Relaxed structures from a DFT study of interstitial H in amorphous In-Ga-Zn oxide (In:Ga:Zn = 2:3:1)

They can include metastable forms and reference structures, such as a clean host or a free molecule. Learned potentials proposed many of the starting structures, and made any amorphous part.

A periodic cell (Ga36HIn24O102Zn12, charge -1), relaxed in r2SCAN:
175
Lattice="12.983 0 0 0 12.983 0 0 0 12.983" pbc="T T T"
O 2.87 11.589 0.038
O 0.203 4.233 0.125
Ga 8.916 4.397 0.054
Ga 4.828 12.025 0.14
In 2.083 9.634 0.226
O 6.635 12.256 0.447
O 5.339 9.971 0.543
Ga 9.948 8.92 0.586
In 7.596 1.047 0.747
Ga 5.001 3.316 0.839
Ga 6.236 6.243 0.803
O 0.235 12.709 0.948
Ga 11.977 5.34 0.963
Zn 7.228 10.532 1.025
Zn 1.891 3.488 1.105
O 12.606 7.105 1.122
O 4.271 0.384 1.347
O 8.743 3.042 1.31
O 11.631 2.273 1.406
In 2.231 12.91 1.532
O 11.264 9.791 1.568
O 5.834 4.737 1.769
O 6.406 7.653 1.925
O 3.108 8.846 1.892
O 9.322 0.239 1.961
In 2.167 6.849 2.03
Ga 4.928 8.761 1.988
O 0.74 9.966 1.972
O 9.322 7.962 2.051
Zn 12.185 11.455 2.064
O 1.67 1.825 2.213
Ga 10.062 1.953 2.164
O 4.176 2.852 2.415
Ga 12.363 8.496 2.394
O 1.632 4.868 2.504
Ga 12.827 1.593 2.584
O 6.768 1.67 2.628
O 11.573 5.093 2.73
Ga 5.047 1.118 2.865
O 7.84 10.633 2.917
In 7.66 3.494 3.239
O 8.364 5.448 3.161
O 3.884 6.586 3.236
Ga 9.102 12.027 3.336
O 12.224 0.038 3.382
O 0.848 7.766 3.434
O 2.488 11.831 3.38
Ga 9.415 9.149 3.487
Ga 1.72 10.106 3.53
Ga 0.15 4.556 3.578
In 4.471 4.633 3.557
Zn 7.182 6.959 3.574
In 10.154 6.314 3.725
O 5.28 9.246 3.748
O 5.385 12.195 3.751
O 9.59 2.515 3.855
O 0.112 2.816 4.022
O 11.184 8.205 3.956
O 10.257 10.734 3.953
Ga 6.348 10.688 4.059
Zn 2.167 2.318 4.235
O 3.995 1.204 4.458
O 6.083 3.764 4.634
Ga 3.759 12.323 4.638
O 8.374 8.139 4.693
O 0.315 10.728 4.73
O 8.551 12.945 4.827
O 2.571 9.254 4.924
In 4.165 7.822 4.981
O 6.003 6.551 5.144
O 3.279 3.806 5.156
O 0.279 5.528 5.156
Ga 0.938 7.328 5.205
Ga 9.704 1.376 5.295
Zn 11.602 9.855 5.274
In 0.007 12.803 5.333
O 10.519 5.279 5.544
O 1.48 1.224 5.742
O 6.928 10.629 5.794
O 2.526 6.755 5.935
In 5.131 2.327 5.961
O 11.12 0.495 6.099
Ga 9.009 4.373 6.277
Ga 6.763 5.166 6.255
O 0.046 8.52 6.325
O 3.468 11.688 6.322
Ga 7.505 12.298 6.275
In 7.08 8.32 6.39
O 8.939 2.485 6.515
Ga 2.713 4.996 6.472
Ga 12.108 4.988 6.49
O 6.46 0.802 6.617
In 1.641 10.2 6.577
O 5.004 8.552 6.811
O 10.666 10.59 6.903
O 0.454 11.76 7.192
Ga 1.832 2.158 7.302
O 11.637 3.392 7.28
O 6.136 3.627 7.308
O 3.672 1.684 7.434
O 1.55 3.998 7.491
Ga 10.603 12.348 7.509
O 4.108 5.494 7.583
O 7.255 6.573 7.641
H 10.784 3.809 7.676
O 8.743 12.602 7.655
O 12.68 6.136 7.84
Ga 3.817 12.861 7.79
O 10.391 7.933 7.88
Ga 12.218 7.912 7.895
Zn 4.571 10.194 7.858
O 9.622 4.676 8.031
In 7.885 1.585 8.088
O 2.743 9.317 8.138
O 7.938 9.32 8.064
Ga 9.746 9.64 8.166
Zn 9.122 6.537 8.261
O 5.307 11.913 8.378
In 4.085 7.406 8.473
O 0.854 1.435 8.668
In 11.829 2.046 8.92
Ga 0.694 12.541 8.857
O 11.644 12.906 8.917
In 5.042 4.242 8.974
O 2.609 12.271 9.012
O 12.766 9.108 9.156
O 9.674 2.043 9.342
In 0.697 5.288 9.468
O 5.234 9.074 9.464
Zn 8.971 4.058 9.72
Ga 7.078 9.414 9.658
O 6.82 1.077 9.789
O 2.312 7.013 9.757
O 9.952 10.285 9.846
O 6.966 4.149 10.015
In 1.72 9.015 9.964
Ga 6.02 12.423 10.013
O 12.459 3.691 10.089
O 4.976 6.125 10.089
O 4.385 2.744 10.281
O 9.178 6.162 10.262
O 7.223 11.084 10.449
O 2.231 4.525 10.612
O 0.731 11.755 10.594
In 7.054 6.179 10.703
O 12.368 6.427 10.812
In 11.739 9.833 10.89
Zn 2.853 11.763 10.892
Zn 6.259 2.501 10.954
O 7.127 8.238 11.091
Ga 9.803 1.73 11.184
Ga 2.889 2.948 11.284
Ga 10.603 6.539 11.35
O 3.22 9.59 11.349
O 4.698 12.367 11.289
O 11.662 1.599 11.447
In 9.069 11.454 11.458
O 9.242 3.417 11.553
In 3.33 6.035 11.55
Ga 12.894 3.033 11.744
In 5.152 8.846 11.674
O 0.561 9.189 11.819
O 1.47 1.986 11.94
O 8.813 0.488 12.018
O 10.689 8.267 12.005
O 11.107 11.459 12.016
In 12.637 12.829 11.996
Zn 0.282 7.29 12.259
O 7.551 5.589 12.697
O 4.921 6.966 12.678
O 6.211 2.403 12.834
O 3.494 3.906 12.871
O 2.115 7.058 12.919
O 10.426 5.501 12.951
O 8.695 10.081 12.962

A periodic cell (Ga36HIn24O102Zn12, charge -1), relaxed in HSE06:
175
Lattice="12.983 0 0 0 12.983 0 0 0 12.983" pbc="T T T"
O 10.383 5.485 0.001
O 2.889 11.608 0.044
O 0.176 4.229 0.142
Ga 8.879 4.388 0.075
Ga 4.809 12.068 0.129
In 2.091 9.667 0.229
O 6.604 12.286 0.429
O 5.345 9.971 0.534
Ga 9.902 8.993 0.613
In 7.589 1.046 0.742
Ga 5.017 3.324 0.843
Ga 6.216 6.259 0.794
O 0.265 12.664 0.877
Ga 11.945 5.332 0.975
Zn 7.215 10.577 1.032
Zn 1.908 3.512 1.093
O 12.527 7.101 1.124
O 8.757 3.032 1.33
O 4.252 0.412 1.351
O 11.633 2.256 1.444
In 2.219 12.92 1.526
O 11.259 9.8 1.597
O 5.861 4.746 1.756
O 6.375 7.635 1.942
O 3.12 8.862 1.883
O 0.747 9.959 1.944
O 9.309 0.214 1.982
In 2.203 6.867 2.04
O 9.208 8.053 2.02
Ga 4.939 8.787 1.987
Zn 12.221 11.458 2.025
O 1.664 1.833 2.188
Ga 10.063 1.907 2.174
O 4.195 2.88 2.423
Ga 12.336 8.479 2.386
O 1.639 4.9 2.471
Ga 12.841 1.645 2.636
O 6.778 1.675 2.605
O 11.595 5.064 2.743
Ga 5.062 1.128 2.858
O 7.78 10.673 2.926
O 8.458 5.434 3.239
O 3.905 6.578 3.224
O 12.26 0.044 3.343
In 7.724 3.474 3.256
O 0.846 7.791 3.398
O 2.467 11.828 3.367
Ga 9.075 11.994 3.352
Ga 9.408 9.092 3.509
Ga 1.719 10.089 3.504
Ga 0.194 4.593 3.57
In 4.57 4.656 3.563
Zn 7.256 6.957 3.552
O 5.349 12.202 3.741
O 5.264 9.26 3.751
O 9.607 2.473 3.869
In 10.257 6.178 3.916
O 11.146 8.132 3.942
O 0.181 2.861 4.046
O 10.206 10.686 3.989
Ga 6.315 10.71 4.077
Zn 2.242 2.333 4.178
O 4.035 1.224 4.457
O 6.155 3.722 4.601
Ga 3.724 12.354 4.62
O 8.347 8.153 4.734
O 0.296 10.687 4.699
O 8.538 12.932 4.837
O 2.55 9.228 4.91
In 4.189 7.815 4.956
O 3.359 3.825 5.122
O 0.278 5.603 5.111
O 6.016 6.51 5.113
Ga 0.972 7.365 5.173
Ga 9.702 1.341 5.313
Zn 11.587 9.829 5.274
In 0.003 12.741 5.281
O 1.52 1.109 5.604
O 10.697 5.125 5.651
O 6.869 10.66 5.818
O 2.56 6.744 5.859
In 5.163 2.356 5.963
O 11.13 0.432 6.058
Ga 6.861 5.173 6.221
Ga 9.118 4.32 6.329
O 0.061 8.503 6.327
O 3.468 11.681 6.296
Ga 7.488 12.312 6.284
Ga 2.67 4.982 6.394
In 7.06 8.307 6.401
O 8.976 2.436 6.563
Ga 12.433 4.78 6.567
In 1.649 10.187 6.556
O 6.504 0.853 6.663
O 4.982 8.505 6.817
O 10.689 10.554 6.92
Ga 1.778 2.092 7.138
O 1.308 3.908 7.052
O 6 3.794 7.241
O 0.462 11.735 7.161
O 3.629 1.689 7.358
O 11.611 3.35 7.39
Ga 10.643 12.315 7.495
O 7.293 6.57 7.6
O 8.775 12.555 7.644
Ga 3.809 12.875 7.748
H 10.803 3.85 7.767
O 3.762 5.458 7.781
Zn 4.565 10.194 7.845
O 12.792 6.094 7.893
O 10.418 7.896 7.877
Ga 12.244 7.853 7.879
In 7.987 1.497 8.145
O 9.619 4.648 8.106
O 2.718 9.312 8.141
O 7.94 9.296 8.057
Ga 9.751 9.595 8.154
Zn 9.137 6.511 8.275
O 5.293 11.936 8.356
In 3.996 7.424 8.486
O 0.854 1.433 8.564
Ga 0.712 12.546 8.811
O 11.672 12.898 8.898
In 11.856 2.034 8.979
In 5.013 4.305 8.97
O 2.616 12.278 8.969
O 12.747 9.045 9.177
O 9.699 2.009 9.396
O 5.219 9.104 9.454
Ga 7.064 9.431 9.638
In 0.623 5.413 9.67
O 6.828 1.082 9.795
Zn 8.929 4.058 9.769
O 9.925 10.246 9.832
O 2.268 7.091 9.862
O 6.929 4.185 10.017
In 1.696 9.09 9.984
Ga 6.004 12.436 9.992
O 12.513 3.682 10.134
O 4.969 6.185 10.066
O 4.372 2.787 10.25
O 9.141 6.184 10.293
O 7.225 11.109 10.403
O 2.24 4.584 10.615
O 0.78 11.791 10.561
In 7.027 6.207 10.716
Zn 6.228 2.52 10.936
O 12.293 6.471 10.919
In 11.682 9.756 10.881
Zn 2.854 11.819 10.874
O 7.099 8.265 11.074
Ga 9.821 1.73 11.23
Ga 2.903 3.006 11.28
O 4.692 12.397 11.272
Ga 10.52 6.562 11.429
O 3.212 9.612 11.358
In 9.062 11.462 11.419
O 11.685 1.577 11.462
O 9.224 3.403 11.582
In 3.324 6.094 11.556
In 5.144 8.878 11.665
Ga 12.914 3.005 11.785
O 0.543 9.242 11.83
O 1.514 2.021 11.938
O 11.101 11.428 11.947
O 8.838 0.477 12.045
O 10.621 8.291 12.044
In 12.625 12.77 11.957
Zn 0.266 7.363 12.323
O 7.532 5.595 12.694
O 4.924 6.987 12.65
O 6.218 2.415 12.825
O 3.52 3.928 12.868
O 2.102 7.071 12.948
O 8.685 10.164 12.955
